Relaxed structures: In0.75Ga0.25As/In0.1875Al0.8125As0.5Sb0.5 on In0.75Al0.25As(001)

Each layer is strained to the substrate's lattice, and an alloy is one quasirandom cell.

A superlattice of the two layers (Al20As36Ga5In23Sb12), relaxed in r2SCAN:
96
Lattice="8.4584 0 0 0 8.4584 0 0 0 35.8562" pbc="T T T"
In 4.2 8.384 0.648
In 0.005 4.245 0.73
Ga 4.223 4.314 0.653
In 0.043 8.454 0.778
As 2.245 4.269 2.15
As 6.213 4.262 2.124
As 6.304 8.449 2.204
As 2.169 8.437 2.285
In 6.256 2.142 3.695
In 2.204 2.156 3.724
In 6.282 6.335 3.746
In 2.187 6.317 3.815
As 8.451 2.135 5.131
As 8.436 6.336 5.226
As 4.24 2.126 5.386
As 4.267 6.345 5.441
In 8.432 0.04 6.715
In 8.431 4.2 6.722
Ga 4.25 0.03 6.757
Ga 4.253 4.21 6.757
As 2.213 0.007 8.135
As 2.207 4.227 8.116
As 6.239 0.105 8.226
As 6.249 4.134 8.207
In 2.165 2.129 9.673
Ga 6.281 2.136 9.664
In 2.177 6.333 9.668
In 6.287 6.334 9.661
As 8.349 2.117 11.029
As 8.456 6.346 11.121
As 4.328 2.199 11.19
As 4.238 6.254 11.289
In 8.417 0.027 12.625
In 8.435 4.206 12.629
In 4.268 0.025 12.692
Ga 4.255 4.2 12.654
As 2.093 0.024 14.142
As 2.215 4.193 14.053
As 6.243 4.216 14.114
As 6.365 0.007 14.254
In 2.149 6.32 15.614
In 2.131 2.127 15.682
In 6.32 2.157 15.749
In 6.307 6.296 15.717
As 0.026 2.215 17.247
As 0.035 6.225 17.176
As 4.195 2.093 17.304
As 4.189 6.358 17.281
Al 0.106 4.247 18.625
Al 4.13 4.228 18.568
Al 4.201 8.452 18.647
In 0.012 8.423 18.651
As 2.152 4.248 20.041
Sb 6.314 4.234 20.054
As 2.22 8.44 20.119
As 6.223 8.435 20.079
Al 2.157 2.131 21.388
Al 6.296 1.995 21.489
Al 2.22 6.329 21.461
Al 6.206 6.443 21.531
Sb 0.027 2.141 22.949
Sb 8.455 6.306 22.915
As 4.199 6.377 22.973
Sb 4.191 2.08 23.071
Al 4.24 4.375 24.415
Al 8.422 4.24 24.533
Al 4.139 8.306 24.544
In 0.092 8.434 24.676
Sb 2.147 4.349 26.001
Sb 6.283 4.266 26.097
As 2.262 8.297 26.115
Sb 6.221 8.422 26.194
In 2.263 2.03 27.532
Al 6.18 2.14 27.679
Al 2.163 6.409 27.666
Al 6.325 6.32 27.776
As 0.052 6.307 29.01
Sb 8.417 2.171 29.085
As 4.204 6.36 29.119
As 4.275 2.097 29.219
Al 4.146 4.255 30.461
Al 0.135 4.375 30.522
Al 4.236 8.431 30.552
In 8.457 8.349 30.678
As 2.165 4.281 31.94
Sb 6.343 4.285 31.938
As 2.273 8.428 32.053
As 6.19 8.398 32.072
Al 2.158 2.15 33.279
Al 6.317 2.041 33.366
Al 2.27 6.324 33.413
Al 6.186 6.403 33.527
Sb 0.033 2.096 34.833
Sb 0.027 6.372 34.831
Sb 4.21 2.215 34.927
As 4.197 6.25 34.968
